Relaxed structures from a DFT study of interstitial H in amorphous In-Ga-Zn oxide (In:Ga:Zn = 1:4:1)

They can include metastable forms and reference structures, such as a clean host or a free molecule. Learned potentials proposed many of the starting structures, and made any amorphous part.

A periodic cell (Ga48HIn12O102Zn12, charge +1), relaxed in r2SCAN:
175
Lattice="12.9088 0 0 0 12.9088 0 0 0 12.9088" pbc="T T T"
In 2.82 10.127 0.011
O 8.148 1.387 0.215
In 1.289 0.143 0.274
O 10.771 9.353 0.332
O 4.84 10.846 0.482
Ga 7.329 4.074 0.581
O 6.803 5.901 0.632
O 12.516 1.275 0.682
Ga 6.217 9.695 0.884
Zn 10.952 0.132 1.05
O 0.178 3.697 0.953
Ga 0.834 5.415 1.118
O 7.803 10.705 1.072
O 12.79 11.505 1.146
Ga 4.539 12.569 1.07
O 10.21 2.097 1.254
Ga 8.887 6.566 1.28
O 3.895 2.978 1.527
O 4.213 6.732 1.477
In 11.88 7.993 1.515
O 2.754 12.336 1.48
O 8.91 4.741 1.643
Ga 11.845 2.686 1.987
O 7.009 2.868 1.974
O 2.355 9.63 1.964
Ga 8.573 1.763 2.115
O 0.631 6.936 2.116
Ga 5.998 6.961 2.148
O 7.72 7.721 2.149
O 10.286 7.084 2.408
O 5.439 8.865 2.398
Ga 0.799 10.571 2.497
O 4.892 0.412 2.712
O 9.351 12.813 2.685
Ga 2.587 3.171 2.802
O 1.751 4.78 2.84
Ga 8.369 11.154 2.831
In 5.385 2.472 3.115
O 11.42 4.091 3.144
Zn 3.536 5.777 3.087
Ga 3.665 8.996 3.057
O 12.699 9.182 3.138
Ga 9.59 4.339 3.331
O 1.854 1.608 3.365
O 11.914 1.299 3.453
Zn 2.917 12.843 3.474
O 5.498 6.049 3.654
O 9.018 2.577 3.771
O 2.833 7.5 3.847
O 9.367 9.971 3.77
Ga 0.841 7.762 3.853
In 9.006 7.838 3.941
O 6.875 11.196 3.874
O 1.354 11.639 3.862
Ga 10.606 0.187 4.145
O 3.952 3.72 4.069
Zn 0.065 4.74 4.146
O 8.89 5.661 4.445
O 4.212 10.086 4.433
Zn 5.733 12.589 4.35
Zn 6.144 9.495 4.457
Ga 0.462 1.59 4.574
O 11.498 11.542 4.674
O 6.277 1.508 4.823
O 12.723 6.497 4.781
O 7.192 7.999 5.063
O 0.474 3.24 5.334
O 3.967 12.756 5.306
Ga 6.01 6.574 5.36
Ga 10.374 10.191 5.371
Ga 0.393 11.471 5.427
O 10.469 8.354 5.47
In 8.121 1.887 5.648
O 1.323 8.538 5.561
O 9.719 0.542 5.694
Ga 2.907 7.495 5.837
Ga 3.897 4.336 5.87
Ga 3.58 11.021 5.905
O 0.478 0.375 5.975
Ga 11.665 7.141 6.106
O 4.726 7.718 6.062
O 2.606 5.661 6.168
O 5.586 4.954 6.251
Ga 8.886 5.378 6.254
O 8.238 3.692 6.543
Zn 4.423 1.313 6.58
O 1.877 10.966 6.564
O 3.108 2.894 6.686
O 10.581 5.776 6.744
O 12.36 10.287 6.774
O 9.512 10.844 6.9
Ga 1.349 3.389 6.961
O 4.758 10.428 7.179
Ga 1.1 9.367 7.322
O 7.599 6.072 7.421
Ga 9.891 12.611 7.431
O 5.812 2.439 7.537
H 11.981 10.855 7.47
Ga 6.697 4.126 7.655
O 2.476 8.066 7.728
Zn 5.258 8.585 7.684
Ga 0.41 0.411 7.829
O 0.332 4.673 7.795
O 12.476 7.61 7.759
O 8.596 1.013 7.988
Zn 11.313 4.717 8.113
In 1.46 6.3 8.174
O 11.613 12.746 8.213
O 0.869 2.141 8.278
O 4.445 0.292 8.386
O 10.988 2.894 8.57
In 8.569 10.072 8.745
Ga 5.028 11.489 8.673
O 9.463 8.098 8.759
O 6.933 8.711 8.833
O 6.885 11.511 8.763
Ga 7.89 7.091 8.913
Ga 9.278 2.411 9.028
O 8.137 3.786 9.135
Ga 11.161 7.485 9.09
O 1.541 12.711 9.149
Ga 5.184 1.848 9.169
O 1.27 9.791 9.219
O 5.741 4.489 9.297
O 2.864 5.178 9.285
O 4.693 7.576 9.337
O 9.437 11.89 9.368
Ga 12.534 2.738 9.544
Ga 7.798 12.87 9.62
Ga 4.519 5.77 9.694
O 10.954 5.771 9.716
In 2.929 8.648 9.832
O 4.378 10.316 9.98
Zn 2.245 1.301 10.159
O 6.693 1.42 10.188
Ga 1.095 11.299 10.206
O 3.833 2.359 10.297
O 1.263 7.094 10.278
O 7.424 6.224 10.51
Zn 5.848 9.196 10.476
In 11.013 12.8 10.451
O 9.481 1.429 10.629
Ga 7.141 4.215 10.617
O 11.467 8.334 10.707
O 12.53 1.321 10.751
O 0.416 3.846 10.759
Zn 1.74 5.159 10.855
O 12.311 11.25 10.93
O 8.76 9.747 11.141
O 7.421 12.227 11.45
O 4.77 5.997 11.562
Ga 0.141 7.748 11.558
In 10.7 5.31 11.722
Ga 9.942 8.538 11.783
O 2.052 11.644 11.752
O 3.234 8.376 11.938
Ga 6.738 0.978 12.019
O 11.119 3.336 11.976
O 8.568 4.042 11.977
Ga 6.433 6.769 11.959
O 1.946 1.869 12.141
O 6.106 3.443 12.095
Ga 0.048 2.666 12.224
Ga 9.543 2.412 12.263
O 6.298 8.578 12.278
Ga 8.641 11.195 12.317
In 4.035 2.687 12.371
O 9.438 6.884 12.431
O 10.323 11.98 12.499
O 0.536 9.178 12.648
Ga 12.072 10.529 12.606
O 5.046 0.824 12.679
O 2.182 5.47 12.724
O 12.334 6.405 12.701
Ga 3.516 6.729 12.728

A periodic cell (Ga48HIn12O102Zn12, charge +1), relaxed in HSE06:
175
Lattice="12.9088 0 0 0 12.9088 0 0 0 12.9088" pbc="T T T"
O 8.154 1.394 0.21
In 1.292 0.144 0.266
O 10.816 9.335 0.334
O 4.827 10.85 0.486
Ga 7.326 4.073 0.571
O 6.807 5.904 0.632
O 12.533 1.277 0.692
O 0.176 3.701 0.949
Ga 6.206 9.702 0.875
Zn 10.963 0.135 1.032
Ga 0.84 5.412 1.115
O 7.8 10.697 1.077
O 12.811 11.502 1.131
Ga 4.53 12.568 1.082
O 10.22 2.084 1.241
Ga 8.877 6.562 1.284
O 3.902 2.964 1.524
O 4.217 6.749 1.454
In 11.867 7.972 1.537
O 2.747 12.365 1.48
O 8.91 4.742 1.64
O 2.372 9.656 1.946
Ga 11.846 2.686 1.983
O 7.018 2.869 1.964
Ga 8.584 1.77 2.103
O 0.602 6.909 2.136
Ga 5.991 6.963 2.144
O 7.713 7.702 2.163
O 10.267 7.089 2.416
O 5.437 8.87 2.389
Ga 0.813 10.576 2.485
O 4.878 0.409 2.721
O 9.343 12.815 2.698
Ga 2.614 3.166 2.816
O 1.776 4.773 2.83
Ga 8.363 11.157 2.836
Ga 3.666 9.013 3.05
In 5.401 2.458 3.099
O 11.429 4.095 3.131
Zn 3.515 5.811 3.059
O 12.72 9.18 3.115
Ga 9.605 4.357 3.318
O 1.848 1.624 3.389
O 11.908 1.302 3.46
Zn 2.907 12.86 3.48
O 5.465 6.056 3.643
O 9.046 2.594 3.744
O 2.819 7.526 3.834
O 9.349 9.964 3.775
Ga 0.834 7.767 3.861
In 8.993 7.83 3.949
O 6.877 11.201 3.879
O 1.345 11.639 3.858
Ga 10.605 0.184 4.147
O 3.977 3.674 4.077
Zn 0.065 4.753 4.144
Zn 6.148 9.498 4.444
O 4.213 10.09 4.428
Zn 5.742 12.606 4.36
O 8.898 5.653 4.453
Ga 0.449 1.6 4.58
O 11.486 11.538 4.683
O 6.347 1.509 4.761
O 12.715 6.508 4.789
O 7.177 7.981 5.051
O 0.456 3.247 5.337
Ga 5.984 6.57 5.345
O 3.978 12.763 5.323
Ga 10.357 10.188 5.366
Ga 0.392 11.476 5.423
O 10.462 8.353 5.466
In 8.157 1.915 5.588
O 1.327 8.532 5.566
O 9.722 0.555 5.697
Ga 2.902 7.488 5.83
Ga 3.897 4.326 5.86
Ga 3.591 11.025 5.899
O 0.467 0.376 5.977
O 2.617 5.659 6.147
Ga 11.649 7.136 6.113
O 4.715 7.715 6.058
O 5.584 4.954 6.245
Ga 8.879 5.363 6.26
O 8.221 3.678 6.543
O 1.886 10.965 6.542
Zn 4.343 1.304 6.638
O 3.076 2.905 6.684
O 10.573 5.764 6.741
O 12.377 10.295 6.775
O 9.51 10.845 6.899
Ga 1.324 3.401 6.961
O 4.762 10.432 7.174
Ga 1.117 9.38 7.312
O 7.611 6.056 7.436
Ga 9.886 12.609 7.43
H 11.987 10.852 7.466
O 5.767 2.441 7.553
Ga 6.681 4.111 7.657
O 2.467 8.062 7.726
Zn 5.257 8.586 7.677
Ga 0.386 0.424 7.83
O 0.337 4.703 7.786
O 12.456 7.606 7.76
O 8.606 0.986 8.021
Zn 11.323 4.732 8.127
In 1.46 6.313 8.18
O 11.598 12.753 8.216
O 0.823 2.155 8.266
O 4.44 0.277 8.416
O 10.969 2.918 8.6
In 8.57 10.061 8.739
Ga 5.037 11.477 8.673
O 9.461 8.101 8.764
O 6.939 8.703 8.828
O 6.89 11.495 8.77
Ga 7.893 7.086 8.914
Ga 9.27 2.397 9.042
O 8.104 3.748 9.14
Ga 11.159 7.494 9.098
Ga 5.197 1.823 9.19
O 1.296 9.812 9.205
O 1.518 12.733 9.15
O 5.745 4.522 9.292
O 2.86 5.2 9.29
O 4.682 7.587 9.328
O 9.443 11.858 9.382
Ga 12.509 2.717 9.563
Ga 7.811 12.847 9.62
Ga 4.515 5.783 9.69
O 10.954 5.785 9.731
In 2.928 8.653 9.823
O 4.378 10.31 9.97
Zn 2.253 1.298 10.18
O 6.696 1.381 10.202
Ga 1.098 11.309 10.2
O 3.854 2.341 10.32
O 1.257 7.104 10.271
O 7.43 6.231 10.518
Zn 5.84 9.181 10.467
In 11.005 12.78 10.456
O 9.496 1.421 10.64
Ga 7.133 4.228 10.617
O 11.474 8.337 10.71
O 12.504 1.312 10.769
O 0.422 3.823 10.757
Zn 1.721 5.162 10.85
O 12.319 11.251 10.929
O 8.774 9.723 11.168
O 7.445 12.2 11.455
O 4.771 6.023 11.552
Ga 0.146 7.752 11.559
In 10.716 5.319 11.727
O 2.053 11.649 11.748
Ga 9.963 8.527 11.799
O 3.237 8.389 11.92
Ga 6.76 0.932 12.025
O 11.119 3.353 11.986
O 8.56 4.037 11.974
Ga 6.434 6.77 11.963
O 1.952 1.861 12.145
O 6.093 3.479 12.09
Ga 0.049 2.664 12.23
Ga 9.545 2.422 12.255
O 6.291 8.578 12.279
Ga 8.657 11.17 12.327
In 4.064 2.662 12.38
O 9.46 6.877 12.447
O 10.33 11.963 12.505
O 0.573 9.188 12.617
Ga 12.104 10.516 12.601
O 5.078 0.817 12.704
O 2.171 5.505 12.715
O 12.336 6.417 12.7
Ga 3.516 6.746 12.711
In 2.817 10.127 12.899

A periodic cell (Ga48HIn12O102Zn12, charge -1), relaxed in r2SCAN:
175
Lattice="12.9088 0 0 0 12.9088 0 0 0 12.9088" pbc="T T T"
O 0.349 9.21 0.048
O 8.049 1.272 0.2
O 10.63 9.38 0.361
In 1.29 0.257 0.508
O 6.84 6.032 0.519
O 4.707 10.863 0.461
Ga 7.212 4.159 0.57
O 12.451 1.343 0.752
O 12.906 3.804 0.934
Ga 6.098 9.725 0.856
Zn 10.9 0.173 1.126
Ga 0.864 5.43 1.109
Ga 4.551 12.585 1.112
Ga 8.913 6.574 1.226
O 7.706 10.699 1.152
O 12.704 11.603 1.245
O 10.08 2.095 1.272
O 4.3 6.404 1.499
In 11.919 7.986 1.454
O 3.804 2.801 1.611
O 8.81 4.767 1.655
O 2.837 12.661 1.73
O 6.932 2.932 1.936
O 2.358 9.775 1.916
Ga 11.71 2.766 1.995
Ga 8.404 1.709 2.081
O 0.68 6.935 2.132
Ga 6.015 6.935 2.152
O 7.735 7.693 2.17
O 5.345 8.788 2.288
O 10.31 7.087 2.368
O 5.506 0.367 2.508
Ga 0.731 10.54 2.49
O 9.178 12.833 2.713
Ga 2.541 3.159 2.893
O 1.681 4.745 2.875
Ga 8.303 11.102 2.927
Ga 3.627 9.044 3.01
In 5.351 2.421 3.09
O 11.285 4.122 3.199
Zn 3.561 5.744 3.171
O 12.68 9.143 3.154
Ga 9.438 4.318 3.336
O 11.78 1.413 3.473
O 1.721 1.661 3.502
Zn 2.717 12.875 3.644
O 5.555 6.057 3.707
O 8.846 2.547 3.76
O 2.878 7.511 3.808
O 9.42 9.947 3.755
Ga 0.875 7.758 3.862
In 8.993 7.845 3.916
O 1.27 11.603 3.86
Ga 10.444 0.289 4.126
O 3.949 3.764 4.089
O 6.886 11.117 4.085
Zn 12.883 4.755 4.154
Zn 5.677 12.527 4.292
O 4.166 10.106 4.409
O 8.787 5.65 4.457
O 11.375 11.687 4.504
Ga 0.28 1.66 4.656
Zn 6.054 9.478 4.712
O 12.748 6.52 4.806
O 6.091 1.509 4.93
O 7.215 8.009 5.13
O 3.905 12.758 5.217
O 0.381 3.298 5.43
Ga 6.051 6.577 5.4
Ga 10.543 10.161 5.354
Ga 0.232 11.484 5.362
O 10.329 8.279 5.522
O 1.434 8.563 5.532
O 9.665 0.658 5.734
In 7.991 1.888 5.669
Ga 3.896 4.382 5.906
Ga 2.964 7.588 5.88
Ga 3.471 11.022 5.881
O 0.366 0.38 5.99
O 4.78 7.805 6.048
Ga 11.603 7.123 6.077
O 2.669 5.76 6.227
O 5.589 4.975 6.318
Ga 8.891 5.357 6.258
O 12.255 10.137 6.253
Zn 4.511 1.354 6.487
O 8.231 3.672 6.571
O 10.629 5.643 6.643
O 1.797 11.063 6.577
O 3.112 2.912 6.671
O 9.504 10.911 6.801
Ga 1.35 3.351 7.024
O 4.789 10.454 7.062
Ga 0.871 9.433 7.21
Ga 9.937 12.636 7.403
O 7.642 6.052 7.46
O 5.853 2.416 7.576
Ga 6.722 4.111 7.707
O 12.458 7.562 7.708
Zn 5.338 8.624 7.721
O 2.383 8.244 7.833
Ga 0.432 0.289 7.853
O 0.397 4.657 7.888
O 8.592 0.96 8.061
Zn 11.367 4.73 8.11
In 1.502 6.356 8.188
O 4.47 0.269 8.27
O 0.881 2.054 8.297
O 11.572 12.907 8.28
In 8.678 10.044 8.537
O 10.974 2.924 8.623
H 0.451 10.064 8.641
Ga 5.037 11.479 8.578
O 9.521 8.093 8.765
O 7.006 8.747 8.812
O 6.893 11.423 8.846
Ga 7.918 7.11 8.93
Ga 9.277 2.395 9.062
O 4.701 7.387 9.101
Ga 11.235 7.518 9.108
Ga 5.156 1.788 9.178
O 8.104 3.74 9.185
O 1.519 12.576 9.227
O 5.717 4.397 9.322
O 2.819 5.069 9.287
O 9.453 11.805 9.397
Ga 12.551 2.705 9.534
Ga 4.476 5.665 9.649
Ga 7.847 12.819 9.636
O 10.962 5.802 9.682
In 3.202 8.556 9.907
O 4.567 10.269 9.92
O 6.646 1.282 10.223
Zn 2.197 1.132 10.345
O 3.784 2.215 10.313
O 1.266 6.994 10.278
Ga 1.059 11.242 10.378
In 11.012 12.796 10.444
O 7.421 6.239 10.494
Zn 6.405 9.866 10.548
O 9.438 1.368 10.658
Ga 7.085 4.228 10.658
O 11.548 8.394 10.706
O 1.614 9.56 10.725
O 12.535 1.328 10.789
O 0.238 3.919 10.795
Zn 1.681 5.135 10.867
O 12.254 11.252 11.034
O 8.721 9.689 11.191
O 4.782 6.041 11.477
Ga 0.361 8.054 11.475
O 7.342 12.007 11.478
In 11.065 5.337 11.688
Ga 9.984 8.499 11.762
Ga 6.386 6.921 11.853
O 2.013 11.885 11.933
Ga 6.654 0.779 12.03
O 11.004 3.323 12.001
O 8.405 3.951 12.011
O 5.925 3.557 12.13
O 3.303 8.213 12.116
O 1.876 1.956 12.224
O 6.314 8.722 12.202
Ga 9.424 2.403 12.284
Ga 12.865 2.675 12.251
In 3.976 2.692 12.396
O 9.608 6.806 12.4
Ga 8.646 11.098 12.435
O 4.942 0.782 12.614
O 10.275 11.99 12.584
O 2.257 5.249 12.747
O 12.545 6.508 12.651
Ga 11.922 10.617 12.738
Ga 3.565 6.543 12.783
In 2.684 10.063 12.764

A periodic cell (Ga48HIn12O102Zn12, charge -1), relaxed in HSE06:
175
Lattice="12.9088 0 0 0 12.9088 0 0 0 12.9088" pbc="T T T"
O 0.366 9.202 0.038
O 8.062 1.315 0.204
O 10.659 9.369 0.366
In 1.304 0.252 0.489
O 6.831 6.013 0.534
O 4.704 10.859 0.467
Ga 7.219 4.148 0.567
O 12.482 1.342 0.755
O 0.031 3.788 0.942
Ga 6.099 9.729 0.859
Zn 10.93 0.175 1.103
Ga 0.858 5.432 1.1
Ga 4.548 12.579 1.112
Ga 8.914 6.57 1.238
O 7.709 10.695 1.158
O 12.725 11.6 1.23
O 10.111 2.082 1.264
O 4.286 6.466 1.483
In 11.92 7.978 1.457
O 3.812 2.81 1.598
O 8.826 4.765 1.649
O 2.835 12.679 1.722
O 6.948 2.936 1.949
O 2.371 9.787 1.911
Ga 11.731 2.76 1.993
Ga 8.432 1.723 2.074
O 0.646 6.908 2.149
Ga 6.007 6.939 2.15
O 7.73 7.673 2.178
O 5.356 8.803 2.303
O 10.302 7.103 2.371
O 5.476 0.371 2.515
Ga 0.743 10.543 2.479
O 9.164 12.848 2.733
Ga 2.56 3.156 2.893
O 1.711 4.745 2.872
Ga 8.306 11.111 2.931
Ga 3.628 9.046 3.01
In 5.356 2.416 3.074
Zn 3.533 5.768 3.138
O 12.697 9.143 3.13
O 11.309 4.124 3.184
Ga 9.471 4.34 3.324
O 11.784 1.415 3.483
O 1.729 1.673 3.518
Zn 2.708 12.878 3.644
O 8.883 2.569 3.74
O 5.521 6.056 3.689
O 2.858 7.527 3.799
O 9.409 9.948 3.764
Ga 0.858 7.758 3.868
In 8.99 7.846 3.919
O 1.255 11.611 3.85
Ga 10.441 0.299 4.133
O 3.968 3.727 4.089
O 6.89 11.125 4.082
Zn 12.898 4.761 4.159
Zn 5.688 12.541 4.294
O 4.165 10.1 4.412
O 8.809 5.646 4.461
O 11.359 11.699 4.519
Ga 0.284 1.658 4.661
Zn 6.063 9.477 4.673
O 12.726 6.525 4.808
O 6.116 1.518 4.912
O 7.197 7.987 5.107
O 3.912 12.754 5.219
O 0.377 3.293 5.434
Ga 6.02 6.573 5.376
Ga 10.536 10.161 5.357
Ga 0.229 11.484 5.355
O 10.319 8.279 5.519
O 1.423 8.54 5.538
In 8.008 1.925 5.601
O 9.644 0.671 5.735
Ga 3.898 4.371 5.892
Ga 2.952 7.571 5.875
Ga 3.481 11.02 5.88
O 0.362 0.375 5.996
O 4.763 7.792 6.046
Ga 11.584 7.117 6.084
O 2.673 5.747 6.208
O 12.254 10.13 6.226
O 5.588 4.975 6.304
Ga 8.884 5.349 6.261
Zn 4.498 1.352 6.499
O 8.21 3.667 6.565
O 1.8 11.047 6.551
O 3.096 2.916 6.666
O 10.614 5.641 6.659
O 9.505 10.914 6.812
Ga 1.341 3.356 7.026
O 4.784 10.451 7.069
Ga 0.867 9.428 7.192
Ga 9.923 12.642 7.399
O 7.653 6.037 7.476
O 5.818 2.43 7.589
Ga 6.71 4.109 7.708
O 12.436 7.553 7.709
Zn 5.328 8.615 7.712
O 2.374 8.227 7.828
Ga 0.408 0.297 7.857
O 0.403 4.672 7.878
O 8.603 0.932 8.102
Zn 11.375 4.741 8.126
In 1.497 6.36 8.194
O 11.552 0.004 8.281
O 4.485 0.253 8.28
O 0.858 2.058 8.298
In 8.678 10.041 8.533
O 10.959 2.938 8.642
H 0.429 10.05 8.614
Ga 5.051 11.466 8.581
O 9.517 8.1 8.775
O 7.013 8.737 8.8
Ga 7.925 7.104 8.933
O 6.899 11.401 8.866
Ga 9.271 2.38 9.078
O 4.689 7.411 9.118
Ga 11.231 7.526 9.115
Ga 5.172 1.763 9.184
O 8.087 3.713 9.187
O 1.497 12.585 9.228
O 5.73 4.44 9.32
O 2.822 5.102 9.297
O 9.455 11.773 9.428
Ga 12.526 2.685 9.548
Ga 4.479 5.687 9.656
O 10.965 5.814 9.7
Ga 7.854 12.79 9.657
In 3.183 8.577 9.887
O 4.564 10.262 9.915
O 6.657 1.266 10.224
Zn 2.2 1.16 10.315
O 3.808 2.206 10.318
O 1.228 6.994 10.268
Ga 1.064 11.257 10.393
In 11.005 12.781 10.445
O 7.429 6.247 10.505
Zn 6.384 9.791 10.528
O 9.467 1.377 10.678
Ga 7.087 4.233 10.655
O 11.534 8.398 10.713
O 1.594 9.564 10.689
O 12.508 1.32 10.802
O 0.263 3.883 10.786
Zn 1.662 5.147 10.864
O 12.26 11.26 11.042
O 8.705 9.671 11.231
O 4.787 6.049 11.483
Ga 0.35 8.062 11.464
O 7.378 12.039 11.497
In 11.044 5.359 11.697
Ga 9.983 8.501 11.78
Ga 6.394 6.904 11.872
O 2.02 11.858 11.944
Ga 6.681 0.796 12.036
O 11.02 3.358 12.026
O 8.407 3.957 12.007
O 5.932 3.551 12.125
O 3.278 8.223 12.082
O 1.891 1.937 12.208
O 6.3 8.705 12.218
Ga 9.446 2.424 12.282
Ga 12.879 2.676 12.253
In 3.998 2.66 12.395
O 9.6 6.811 12.415
Ga 8.65 11.095 12.442
O 4.973 0.775 12.626
O 10.283 11.971 12.596
O 2.242 5.291 12.741
O 12.527 6.508 12.656
Ga 11.939 10.607 12.738
Ga 3.559 6.565 12.766
In 2.683 10.05 12.764

A periodic cell (Ga48In12O102Zn12), relaxed in r2SCAN:
174
Lattice="12.9088 0 0 0 12.9088 0 0 0 12.9088" pbc="T T T"
In 2.786 10.045 0.031
O 8.073 1.224 0.204
O 10.753 9.325 0.328
In 1.303 0.201 0.499
O 6.784 6.015 0.522
Ga 7.215 4.164 0.565
O 4.762 10.84 0.56
O 12.421 1.23 0.721
Ga 6.184 9.723 0.939
O 0.143 3.623 0.992
Zn 10.817 0.166 1.112
Ga 0.82 5.367 1.072
Ga 4.563 12.589 1.141
Ga 8.963 6.581 1.213
O 7.773 10.709 1.172
O 10.086 2.101 1.28
O 12.803 11.523 1.262
O 4.224 6.735 1.421
In 11.982 7.883 1.358
O 3.813 2.812 1.584
O 8.802 4.782 1.649
O 2.833 12.567 1.733
O 6.932 2.907 1.905
Ga 11.747 2.695 2.002
O 0.815 6.946 2.041
O 2.367 9.686 2.017
Ga 8.419 1.723 2.086
Ga 6.039 6.964 2.085
O 7.77 7.727 2.097
O 10.348 7.08 2.359
O 5.453 8.843 2.43
O 5.466 0.38 2.555
Ga 0.738 10.498 2.578
O 9.263 12.821 2.71
Ga 2.532 3.129 2.86
O 1.699 4.731 2.863
Ga 8.354 11.12 2.945
Zn 3.571 5.717 3.005
In 5.362 2.436 3.099
Ga 3.674 8.963 3.069
O 12.661 9.07 3.099
O 11.31 4.086 3.169
Ga 9.467 4.318 3.316
O 11.828 1.364 3.498
O 1.766 1.609 3.497
O 5.571 5.984 3.564
Zn 2.745 12.813 3.659
O 8.84 2.558 3.757
O 2.945 7.405 3.81
Ga 0.892 7.679 3.762
O 9.442 9.96 3.794
In 9.041 7.848 3.879
O 1.291 11.545 3.954
O 3.946 3.739 4.06
Zn 12.905 4.694 4.144
O 6.912 11.141 4.067
Ga 10.501 0.242 4.154
Zn 5.682 12.525 4.328
O 8.827 5.65 4.448
O 4.181 10.055 4.462
Zn 6.113 9.445 4.552
O 11.43 11.644 4.614
Ga 0.341 1.619 4.664
O 12.767 6.474 4.76
O 6.095 1.506 4.952
O 7.23 7.956 5.043
Ga 6.054 6.526 5.268
O 3.907 12.7 5.261
O 0.408 3.259 5.43
O 1.474 8.521 5.372
Ga 10.546 10.144 5.412
O 10.388 8.278 5.497
Ga 0.271 11.476 5.479
O 9.669 0.633 5.728
In 8.006 1.895 5.668
Ga 2.995 7.498 5.799
Ga 3.921 4.349 5.87
Ga 3.489 10.963 5.929
O 0.452 0.372 6.038
Ga 11.629 7.082 6.033
O 4.806 7.731 5.993
O 5.634 4.936 6.218
O 2.682 5.706 6.25
Ga 8.895 5.361 6.251
Zn 4.533 1.348 6.495
O 12.283 10.161 6.463
O 8.271 3.667 6.59
O 3.131 2.895 6.67
O 10.631 5.663 6.659
O 1.809 10.933 6.673
O 9.511 10.893 6.829
Ga 1.376 3.365 7.021
Ga 0.901 9.237 6.999
O 4.746 10.392 7.163
Ga 9.938 12.628 7.405
O 7.647 6.037 7.47
O 5.873 2.443 7.587
Zn 5.44 8.563 7.621
Ga 6.731 4.141 7.699
O 12.486 7.619 7.657
O 2.339 8.22 7.725
O 0.387 4.67 7.845
Ga 0.418 0.35 7.896
O 8.596 0.95 8.056
Zn 11.365 4.704 8.094
In 1.537 6.323 8.197
O 4.499 0.282 8.268
O 0.906 2.099 8.345
O 11.573 12.9 8.283
O 10.963 2.907 8.612
In 8.681 10.026 8.569
Ga 5.068 11.499 8.595
O 9.521 8.071 8.728
O 7 8.735 8.837
O 6.918 11.423 8.84
Ga 7.923 7.097 8.938
O 4.62 7.431 9.003
Ga 9.261 2.395 9.058
Ga 11.234 7.477 9.064
Ga 5.19 1.796 9.176
O 8.084 3.732 9.199
O 1.552 12.631 9.222
O 5.719 4.486 9.298
O 2.804 5.09 9.354
O 9.463 11.79 9.418
Ga 12.519 2.722 9.557
Ga 4.46 5.731 9.65
Ga 7.866 12.822 9.628
O 10.94 5.778 9.665
In 3.25 8.771 9.737
O 1.349 9.632 9.927
O 4.581 10.39 10.019
Zn 2.193 1.289 10.224
O 6.654 1.255 10.239
O 1.048 6.939 10.205
O 3.824 2.269 10.297
Ga 1.148 11.362 10.448
O 7.419 6.253 10.515
In 11.011 12.787 10.458
O 11.525 8.435 10.62
Zn 6.424 9.937 10.619
O 9.422 1.351 10.65
Ga 7.069 4.254 10.656
O 12.526 1.312 10.767
O 0.255 3.88 10.822
Zn 1.609 5.187 10.901
Ga 0.453 8.38 11.103
O 12.33 11.312 11.065
O 8.718 9.665 11.21
O 4.75 6.176 11.457
O 7.321 11.952 11.484
In 10.994 5.295 11.679
Ga 10.015 8.495 11.743
Ga 6.391 6.947 11.87
O 3.045 8.31 11.875
Ga 6.665 0.737 12.04
O 11.017 3.276 12.011
O 8.415 3.948 12.008
O 2.113 11.747 11.975
O 5.917 3.599 12.112
O 1.889 1.869 12.186
Ga 9.42 2.389 12.278
Ga 12.872 2.612 12.257
O 6.27 8.742 12.256
In 3.988 2.681 12.383
O 9.574 6.817 12.365
Ga 8.661 11.087 12.43
O 4.956 0.766 12.631
O 10.297 11.942 12.575
O 2.261 5.301 12.737
Ga 3.473 6.685 12.692
O 0.496 9.24 12.724
Ga 12 10.606 12.743
O 12.396 6.26 12.845
